Relaxed structures from a DFT study of a free-standing (101) film of 8 cation layers cut from polar orthorhombic (Pca21) ZrO2; polar axis c, with 2 × (O replaced by 2 F) on each face per 37 Å² cell

They can include metastable forms, forms that only their symmetry keeps from distorting, and reference structures, such as a clean host or a free molecule. Many lattices were held, and may come from another functional. Learned potentials proposed many of the starting structures, and made any amorphous part.

A film (8 F, 28 O and 16 Zr atoms), relaxed in r2SCAN+rVV10:
52
Lattice="5.0622 0 0 0 7.3253 0 0 0 30.7" pbc="T T F"
F 1.31 0.153 6.983
F 4.243 0.961 8.723
F 4.245 3.443 8.698
Zr 1.206 0.171 8.875
O 2.327 5.674 8.915
O 1.822 2.212 9.081
Zr 1.04 4.163 9.291
O 5.031 5.974 9.512
Zr 3.459 2.175 10.389
O 2.504 0.202 10.714
O 2.394 3.976 10.81
Zr 3.551 5.704 10.815
F 0.192 1.134 10.862
O 4.921 3.817 11.094
O 2.719 2.068 12.384
O 4.708 6.457 12.393
Zr 1.318 0.296 12.595
Zr 1.331 3.705 12.726
O 2.309 5.646 12.671
O 0.311 1.995 13.298
O 2.387 0.273 14.324
O 0.239 4.524 14.264
Zr 3.711 5.764 14.325
Zr 3.732 1.877 14.547
O 2.646 3.688 14.452
O 4.828 0.055 15.011
O 4.788 2.625 16.135
O 2.65 5.674 16.085
Zr 1.341 3.864 16.19
O 2.386 1.826 16.339
Zr 1.327 7.299 16.429
O 0.232 5.486 16.874
O 0.239 0.693 18.015
Zr 3.724 1.962 18.012
O 2.373 3.83 17.983
O 2.63 7.2 18.165
Zr 3.752 5.428 18.257
O 4.804 3.574 18.754
O 2.595 1.865 19.694
O 4.765 6.111 19.834
Zr 1.334 0.049 19.961
O 2.291 5.404 20.044
Zr 1.41 3.503 20.057
O 0.281 1.763 20.664
O 2.602 0.084 21.59
O 2.861 3.488 21.645
F 0.29 4.288 21.691
Zr 3.61 5.515 21.76
Zr 3.783 1.698 21.925
F 5.047 7.02 22.169
F 3.145 5.516 23.587
F 4.314 1.954 23.717

A film (8 F, 28 O and 16 Zr atoms), relaxed in r2SCAN+rVV10:
52
Lattice="5.0622 0 0 0 7.3253 0 0 0 30.2" pbc="T T F"
F 0.664 0.555 7.01
F 1.896 4.216 7.017
F 4.638 2.696 8.511
F 2.968 6.36 8.512
Zr 1.305 0.207 8.758
Zr 1.239 3.868 8.76
O 2.19 2.026 9.072
O 0.354 5.689 9.069
O 5.004 0.598 10.251
O 2.6 4.262 10.253
Zr 3.686 2.181 10.506
Zr 3.918 5.844 10.503
O 2.541 0.097 10.763
O 0.001 3.76 10.762
O 2.479 2.336 12.156
O 0.057 5.999 12.157
Zr 1.279 0.329 12.37
Zr 1.26 3.993 12.372
O 5.014 1.891 12.548
O 2.582 5.557 12.551
O 2.54 0.443 13.989
O 5.058 4.104 13.986
Zr 3.805 2.076 14.186
Zr 3.794 5.739 14.187
O 0.005 0.037 14.386
O 2.529 3.699 14.386
O 0 2.225 15.813
O 2.536 5.886 15.812
Zr 1.263 0.186 16.012
Zr 1.274 3.848 16.013
O 2.527 1.82 16.212
O 0.007 5.48 16.21
O 0.048 0.365 17.646
O 2.484 4.032 17.651
Zr 3.79 1.931 17.827
Zr 3.81 5.595 17.828
O 5.011 3.586 18.043
O 2.585 7.248 18.042
O 2.531 2.16 19.437
O 0.006 5.827 19.438
Zr 1.387 0.075 19.697
Zr 1.156 3.738 19.693
O 0.068 1.658 19.947
O 2.469 5.323 19.949
O 2.883 0.231 21.133
O 4.721 3.893 21.126
Zr 3.772 2.049 21.443
Zr 3.835 5.712 21.44
F 2.109 3.224 21.688
F 0.435 6.885 21.69
F 4.435 1.71 23.185
F 3.2 5.364 23.19

A film (8 F, 28 O and 16 Zr atoms), relaxed in r2SCAN+rVV10:
52
Lattice="5.0622 0 0 0 7.3253 0 0 0 30.2" pbc="T T F"
F 0.626 0.552 7.022
F 1.86 4.22 7.016
F 4.621 2.699 8.515
F 2.952 6.357 8.517
Zr 1.289 0.206 8.762
Zr 1.222 3.868 8.765
O 2.175 2.026 9.073
O 0.339 5.689 9.078
O 4.992 0.599 10.256
O 2.587 4.26 10.258
Zr 3.673 2.18 10.507
Zr 3.904 5.844 10.511
O 2.529 0.099 10.767
O 5.051 3.758 10.766
O 2.473 2.336 12.161
O 0.05 5.999 12.16
Zr 1.27 0.33 12.376
Zr 1.252 3.992 12.373
O 5.009 1.893 12.554
O 2.577 5.555 12.552
O 2.536 0.441 13.99
O 5.053 4.104 13.99
Zr 3.798 2.077 14.189
Zr 3.789 5.739 14.188
O 0.002 0.036 14.388
O 2.525 3.7 14.388
O 5.059 2.224 15.814
O 2.532 5.886 15.814
Zr 1.259 0.186 16.014
Zr 1.268 3.849 16.014
O 2.524 1.819 16.211
O 0.003 5.482 16.212
O 0.048 0.368 17.65
O 2.481 4.03 17.65
Zr 3.786 1.931 17.828
Zr 3.804 5.593 17.828
O 5.007 3.587 18.042
O 2.583 7.249 18.042
O 2.526 2.161 19.436
O 0.002 5.825 19.437
Zr 1.38 0.076 19.694
Zr 1.149 3.738 19.694
O 0.063 1.66 19.947
O 2.465 5.323 19.945
O 2.877 0.232 21.128
O 4.714 3.894 21.127
Zr 3.765 2.05 21.44
Zr 3.828 5.713 21.439
F 2.101 3.223 21.686
F 0.428 6.886 21.689
F 4.423 1.708 23.184
F 3.166 5.369 23.18
